Relaxed surfaces of ThPr2Co4I (P-6m2)

Miller indices refer to the conventional cell with roughly a = 4.0 Å, c = 12.5 Å. A slab's termination, or an adsorbate's site, needn't be the most stable one. Unless it was free, the lattice is the bulk crystal's, which may come from another functional.

A (0001) slab (8 Co, 2 I, 4 Pr and 2 Th atoms), relaxed in PBEsol:
16
Lattice="3.9551 0 0 0 6.8503 0 0 0 28.1423" pbc="T T F"
I 1.978 5.729 7.934
Pr 1.978 3.479 10.339
Pr 0 6.802 10.317
Co 0 2.271 12.113
Co 0 4.561 12.135
Co 1.978 1.14 12.17
Co 1.978 5.714 12.2
Th 1.978 3.416 14.054
Th 0 6.841 14.088
Co 0 2.288 15.942
Co 1.978 1.136 16.007
Co 0 4.565 15.973
Co 1.978 5.696 16.029
Pr 0 0.053 17.804
Pr 1.978 3.376 17.825
I 0 2.304 20.209

A (11-22) slab (24 Co, 6 I, 12 Pr and 6 Th atoms), relaxed in PBEsol:
48
Lattice="6.8503 0 0 0 13.1321 0 0 0 27.3027" pbc="T T F"
Pr 6.815 8.805 7.955
I 5.8 5.776 8.476
Co 4.646 10.715 8.703
Co 2.286 10.755 8.746
Th 6.826 12.096 9.032
Pr 3.462 8.05 9.526
Co 2.206 0.192 9.606
Co 4.592 0.188 9.581
Pr 0 2.295 10.122
Co 1.132 9.575 10.273
Co 5.744 9.593 10.327
I 2.333 4.809 10.51
Th 3.424 11.385 11.049
Co 5.714 0.153 11.538
Pr 0.014 7.122 11.468
Co 1.09 0.169 11.553
Pr 3.401 1.841 11.784
Co 2.266 8.87 12.087
Co 4.552 8.86 12.089
I 5.774 4.173 12.651
Th 0.004 10.77 12.781
Pr 3.398 6.487 13.295
Co 2.261 12.698 13.382
Co 4.541 12.681 13.37
Co 1.116 8.223 13.933
Co 5.687 8.206 13.921
Pr 6.823 1.284 14.008
Th 3.43 10.134 14.521
I 2.349 3.599 14.652
Co 1.127 12.044 15.214
Co 5.691 12.034 15.215
Pr 6.826 5.93 15.518
Co 4.515 7.603 15.749
Pr 3.439 0.65 15.835
Co 2.289 7.619 15.764
Th 6.849 9.519 16.253
I 5.758 2.962 16.793
Co 2.319 11.311 16.976
Co 4.557 11.329 17.029
Pr 3.425 5.477 17.181
Co 1.167 7.583 17.722
Co 5.632 7.58 17.697
Pr 0.037 12.854 17.777
Th 3.401 8.808 18.271
Co 5.711 10.149 18.557
Co 1.221 10.189 18.6
I 2.375 1.996 18.827
Pr 3.39 12.099 19.348

A (0001) slab (4 Co, 1 I, 2 Pr and 1 Th atoms), relaxed in PBEsol with the first 3 atoms held:
8
Lattice="3.9551 0 0 -1.9775 3.4252 0 0 0 25.6234" pbc="T T F"
Co 1.978 1.142 12.169
Co 0 2.283 12.165
Th 0 0 14.071
I 0 2.283 7.975
Pr 0 0 10.222
Co 1.978 1.142 16.024
Co 0 2.283 16.027
Pr 0 0 17.789

A (11-20) slab (24 Co, 6 I, 12 Pr and 6 Th atoms), relaxed in PBEsol:
48
Lattice="6.8503 0 0 0 12.5223 0 0 0 25.5076" pbc="T T F"
I 5.608 6.261 7.461
Th 3.392 0 7.847
Pr 3.495 3.532 7.897
Pr 3.495 8.991 7.897
Co 5.67 1.34 8.005
Co 1.188 1.363 7.992
Co 1.188 11.159 7.992
Co 5.67 11.183 8.005
Pr 6.842 3.667 9.528
I 2.302 6.261 9.536
Pr 6.842 8.856 9.528
Co 2.301 1.971 9.849
Co 4.543 1.977 9.839
Co 4.543 10.545 9.839
Co 2.301 10.551 9.849
Th 0.015 0 10.003
I 5.775 6.261 11.602
Th 3.432 0 11.825
Co 1.125 2.02 11.777
Co 5.694 2.023 11.776
Pr 3.413 3.852 11.796
Pr 3.413 8.67 11.796
Co 1.125 10.502 11.777
Co 5.694 10.499 11.776
Th 0.007 0 13.683
Co 2.269 2.023 13.732
Co 4.55 2.02 13.731
Pr 6.838 3.852 13.712
Pr 6.838 8.67 13.712
Co 2.269 10.499 13.732
Co 4.55 10.502 13.731
I 2.35 6.261 13.905
Th 3.44 0 15.505
Co 1.118 1.977 15.669
Co 5.726 1.971 15.658
Co 1.118 10.545 15.669
Co 5.726 10.551 15.658
Pr 3.417 3.667 15.98
I 5.727 6.261 15.972
Pr 3.417 8.856 15.98
Co 2.245 1.34 17.502
Co 4.613 1.363 17.516
Co 2.245 11.183 17.502
Co 4.613 11.159 17.516
Pr 0.07 3.532 17.611
Pr 0.07 8.991 17.611
Th 6.817 0 17.661
I 2.182 6.261 18.046

A (10-13) slab (16 Co, 4 I, 8 Pr and 4 Th atoms), relaxed in PBEsol with the first 16 atoms held:
32
Lattice="3.9551 0 0 1.9775 16.1986 0 0 0 24.6783" pbc="T T F"
Co 1.978 14.775 10.458
I 1.978 4.116 10.573
Pr 1.978 0.72 10.74
Co 3.955 9.655 10.687
Th 1.978 11.853 11.014
Pr 3.955 6.787 11.288
Co 3.955 14.048 11.338
Co 1.978 8.934 11.573
Co 3.955 12.603 13.106
I 3.955 1.943 13.22
Co 1.978 7.483 13.335
Pr 1.978 14.746 13.388
Th 3.955 9.68 13.662
Pr 1.978 4.615 13.936
Co 1.978 11.875 13.985
Co 3.955 6.762 14.22
I 3.955 6.472 7.841
Co 1.978 0.933 8.094
Pr 3.955 2.814 8.07
Co 1.977 12.164 8.424
Th 3.955 14.087 8.388
Pr 1.977 9.097 8.603
Co 0 -0.001 8.696
Co 3.955 11.198 9.014
Co 1.978 10.339 15.664
Co 3.955 5.322 15.981
Pr 3.955 12.336 16.061
I 3.955 15.799 16.112
Co 3.955 9.268 16.25
Th 1.978 7.43 16.298
Pr 3.955 2.493 16.527
Co 1.978 4.344 16.574

A (11-23) slab (24 Co, 6 I, 12 Pr and 6 Th atoms), relaxed in PBEsol with the first 21 atoms held:
48
Lattice="6.8503 0 0 3.4252 13.8566 0 0 0 27.76" pbc="T T F"
Co 5.709 12.193 12.015
Co 7.992 12.189 12.014
I 5.709 3.118 12.093
Co 2.283 7.901 12.17
Co 4.567 7.905 12.172
Pr 3.425 13.852 12.802
Th 6.85 9.623 12.986
Pr 3.425 5.395 13.171
Co 4.567 11.342 13.801
Co 9.134 11.346 13.803
I 2.283 2.272 13.88
Co 5.709 7.054 13.957
Co 7.992 7.058 13.959
Pr 6.85 13.005 14.589
Th 3.425 8.777 14.774
Pr 6.85 4.548 14.958
Co 5.709 10.499 15.59
Co 7.992 10.495 15.588
I 5.709 1.425 15.667
Co 2.283 6.207 15.745
Co 4.567 6.211 15.746
Pr 6.831 8.32 7.958
Co 4.635 10.019 8.928
Co 9.09 10.058 8.932
Th 6.831 11.398 9.418
Pr 3.393 7.326 9.52
I 2.408 4.163 10.038
Co 4.586 12.59 10.141
Co 9.109 12.574 10.148
Co 5.744 8.697 10.405
Co 7.98 8.735 10.39
Pr 3.434 0.697 11.035
Th 3.436 10.445 11.326
Pr 6.892 6.196 11.382
Th 6.855 7.96 16.439
Pr 3.451 12.206 16.458
Pr 3.425 3.822 16.727
Co 9.189 9.63 17.309
Co 4.561 9.669 17.363
I 2.402 0.422 17.587
Co 5.696 5.799 17.599
Co 8.023 5.823 17.62
Th 3.455 6.994 18.332
Pr 6.893 11.105 18.26
Co 8.111 8.347 18.826
Co 5.726 8.365 18.791
I 9.244 13.035 19.652
Pr 3.389 10.076 19.833

A (21-33) slab (36 Co, 9 I, 18 Pr and 9 Th atoms), relaxed in PBEsol with the first 24 atoms held:
72
Lattice="10.4641 0 0 0.7474 13.1108 0 0 0 27.729" pbc="T T F"
I 8.222 4.318 12.422
Co 5.232 12.886 12.368
Pr 2.242 1.657 12.5
Co 1.495 8.861 12.476
Th 9.717 10.81 12.628
Pr 5.979 6.852 12.756
Co 7.474 12.754 12.779
Co 3.737 8.738 12.889
Co 1.495 12.503 13.605
Pr 8.969 1.273 13.737
I 4.485 3.935 13.658
Co 8.222 8.478 13.712
Th 5.979 10.426 13.865
Pr 2.242 6.469 13.992
Co 3.737 12.371 14.016
Co 10.464 8.354 14.125
Co 8.222 12.119 14.841
I 0.747 3.551 14.895
Co 4.485 8.094 14.948
Pr 5.232 0.89 14.973
Th 2.242 10.043 15.101
Pr 8.969 6.085 15.229
Co 10.464 11.987 15.252
Co 6.727 7.971 15.362
Pr 10.434 8.72 7.913
Co 8.514 10.876 8.281
I 9.154 5.788 8.39
Pr 6.754 8.224 9.029
Co 2.2 10.2 8.997
Th 10.614 12.038 9.002
Co 7.623 0.251 9.081
Co 4.442 10.027 9.395
I 5.322 5.284 9.732
Co 1.387 0.408 10.002
Pr 9.725 2.351 10.031
Co 8.978 9.665 10.09
Th 6.652 11.643 10.096
Pr 3.051 7.713 10.235
Co 3.614 0.263 10.393
Co 0.695 9.461 10.468
Pr 5.901 1.984 11.042
I 1.529 4.691 11.04
Co 8.186 0.221 11.199
Co 5.296 9.272 11.307
Th 3.005 11.218 11.405
Pr 9.741 7.175 11.502
Co 10.37 0.086 11.624
Co 7.493 9.063 11.64
Co 0.847 7.663 16.104
Co 4.479 11.78 16.078
Pr 1.515 0.564 16.236
I 7.501 3.137 16.29
Th 8.965 9.626 16.342
Co 6.686 11.596 16.449
Co 3.027 7.503 16.528
Pr 5.279 5.734 16.64
Co 0.843 11.347 17.228
Co 7.616 7.447 17.317
Pr 8.248 0.027 17.49
Th 5.338 9.208 17.608
I 3.817 2.68 17.678
Pr 1.497 5.383 17.71
Co 9.835 7.3 17.724
Co 3.019 11.224 17.672
Co 7.619 10.881 18.356
Co 3.516 7.478 18.664
Th 1.37 8.796 18.735
Pr 5.248 12.576 18.71
Co 9.853 10.649 18.788
I 10.508 2.105 18.974
Co 3.63 9.972 19.381
Pr 1.495 12.154 19.787

A (11-22) slab (24 Co, 6 I, 12 Pr and 6 Th atoms), relaxed in PBEsol with the first 18 atoms held:
48
Lattice="6.8503 0 0 0 13.1321 0 0 0 26.5658" pbc="T T F"
Pr 3.425 7.777 11.213
Pr 0 2.377 11.581
Co 1.142 9.532 11.767
Co 5.709 9.528 11.766
I 2.283 4.779 12.34
Th 3.425 11.345 12.34
Co 1.142 0.027 12.913
Co 5.709 0.031 12.914
Pr 0 7.181 13.099
Pr 3.425 1.782 13.467
Co 2.283 8.932 13.652
Co 4.567 8.936 13.653
I 5.709 4.184 14.226
Th 0 10.75 14.226
Co 2.283 12.567 14.8
Co 4.567 12.563 14.799
Pr 3.425 6.586 14.984
Pr 0 1.186 15.353
I 3.479 1.789 6.145
Pr 0.029 0.828 6.981
Co 1.185 11.491 8.419
Co 5.746 11.531 8.393
Th 3.456 12.399 8.49
Pr 6.781 8.758 9.115
Co 1.28 0.741 9.244
Co 5.616 0.769 9.272
Pr 3.534 2.693 9.351
Co 2.301 10.074 9.91
Co 4.554 10.138 9.906
I 5.646 5.459 10.018
Th 0.017 11.926 10.744
Co 2.334 0.729 11.145
Co 4.524 0.724 11.153
Co 1.099 8.239 15.413
Co 5.76 8.234 15.421
Th 3.442 10.169 15.822
I 2.221 3.504 16.548
Co 1.129 11.957 16.66
Co 5.726 12.021 16.655
Pr 0.109 6.27 17.215
Co 2.191 8.194 17.294
Co 4.706 8.222 17.322
Pr 3.356 0.205 17.451
Th 0.031 9.697 18.076
Co 4.61 10.604 18.147
Co 2.321 10.564 18.173
Pr 3.454 8.135 19.584
I 0.053 7.174 20.42

A (22-43) slab (44 Co, 11 I, 22 Pr and 11 Th atoms), relaxed in PBEsol with the first 35 atoms held:
88
Lattice="6.8503 0 0 3.4252 25.7377 0 0 0 26.9666" pbc="T T F"
Pr 3.425 15.371 11.459
Th 6.85 24.37 11.559
Pr 6.85 7.632 11.659
Co 1.142 0.483 11.997
Co 5.709 0.487 11.998
I 5.709 17.822 12.04
Co 2.283 9.419 12.082
Co 4.567 9.423 12.083
Pr 3.425 2.274 12.422
Th 6.85 11.273 12.521
Pr 3.425 20.273 12.621
I 5.709 4.725 13.002
Co 2.283 13.128 12.961
Co 4.567 13.124 12.96
Co 5.709 22.06 13.044
Co 7.992 22.064 13.045
Pr 6.85 14.915 13.384
Th 3.425 23.914 13.483
Pr 3.425 7.176 13.583
Co 2.283 0.032 13.923
Co 4.567 0.027 13.922
Co 5.709 8.963 14.006
Co 7.992 8.967 14.007
I 9.134 17.366 13.964
Pr 6.85 1.818 14.346
Th 3.425 10.818 14.445
Pr 6.85 19.817 14.545
I 2.283 4.269 14.926
Co 5.709 12.673 14.885
Co 7.992 12.668 14.884
Co 4.567 21.608 14.969
Co 9.134 21.604 14.968
Pr 3.425 14.459 15.308
Th 6.85 23.459 15.408
Pr 6.85 6.72 15.507
Pr 6.81 8.93 7.929
I 5.715 18.904 8.053
Co 2.282 10.9 8.533
Co 4.664 10.907 8.5
Th 6.862 12.333 8.695
I 5.803 5.982 8.77
Pr 3.537 21.328 8.855
Co 2.248 13.637 9.179
Co 4.597 13.615 9.156
Co 8.026 23.248 9.382
Co 5.663 23.409 9.42
Pr 3.457 8.309 9.613
Pr 6.819 15.819 9.558
Th 3.304 24.827 9.625
I 9.148 18.339 10.007
Co 2.236 0.483 10.08
Co 4.551 0.677 10.129
Co 5.749 9.933 10.218
Co 7.984 9.899 10.184
Pr 6.906 2.566 10.513
Pr 6.864 20.832 10.494
Th 3.425 11.771 10.746
I 2.309 5.212 10.909
Co 5.727 13.709 11.071
Co 7.961 13.715 11.08
Co 4.546 22.468 11.117
Co 9.169 22.481 11.153
Co 4.534 25.312 15.834
Co 9.156 25.325 15.802
Co 2.3 8.426 15.876
Co 4.55 8.424 15.901
I 5.734 16.878 16.067
Th 6.861 10.347 16.231
Pr 3.429 1.205 16.375
Pr 3.481 19.5 16.446
Co 2.314 12.189 16.755
Co 4.55 12.208 16.79
Co 7.981 21.379 16.836
Co 5.673 21.581 16.879
I 5.686 3.693 17.22
Pr 3.491 6.422 17.347
Th 3.298 22.951 17.336
Pr 6.872 13.81 17.353
Co 5.661 24.418 17.554
Co 8.011 24.613 17.616
Co 1.163 8.439 17.796
Co 5.676 8.544 17.812
Pr 6.827 0.62 18.096
I 2.369 16.143 18.19
Th 3.346 9.811 18.288
Co 5.669 11.203 18.441
Co 8.04 11.277 18.493
Pr 3.385 13.206 19.041

A (11-21) slab (24 Co, 6 I, 12 Pr and 6 Th atoms), relaxed in PBEsol with the first 18 atoms held:
48
Lattice="6.8503 0 0 3.4252 12.6775 0 0 0 26.947" pbc="T T F"
I 2.283 5.568 11.324
Pr 6.85 8.056 11.717
Co 4.567 9.874 12.004
Co 9.134 9.869 12.003
Th 6.85 11.752 12.3
Co 1.142 0.953 12.597
Co 5.709 0.958 12.598
Pr 3.425 2.771 12.884
I 5.709 5.259 13.277
Pr 3.425 7.747 13.67
Co 5.709 9.561 13.956
Co 7.992 9.565 13.957
Th 3.425 11.444 14.254
Co 2.283 0.649 14.551
Co 4.567 0.645 14.55
Pr 6.85 2.463 14.837
I 2.283 4.951 15.23
Pr 6.85 7.439 15.623
Pr 6.801 8.984 7.923
Co 4.609 10.986 8.295
Co 9.097 11.031 8.332
Th 6.805 12.433 8.375
Co 1.185 1.111 8.741
Co 5.669 1.067 8.749
Pr 3.47 3.207 9.046
I 5.677 5.976 8.966
Pr 3.438 8.548 9.637
Co 5.727 10.173 10.082
Co 7.972 10.173 10.062
Th 3.428 12.073 10.489
Co 2.3 1.328 10.679
Co 4.549 1.338 10.666
Pr 6.852 3.037 10.716
Co 4.539 9.139 15.882
Co 9.152 9.142 15.889
Th 6.858 11.122 16.044
Co 5.749 0.349 16.482
Co 1.14 0.386 16.505
Pr 3.461 2.013 17.013
I 5.716 4.572 17.298
Pr 3.396 7.18 17.545
Co 5.674 9.409 17.762
Co 8.021 9.429 17.784
Th 3.435 10.758 18.153
Co 5.695 12.129 18.2
Co 8.074 12.126 18.212
Pr 6.959 1.658 18.644
I 2.289 4.083 19.292
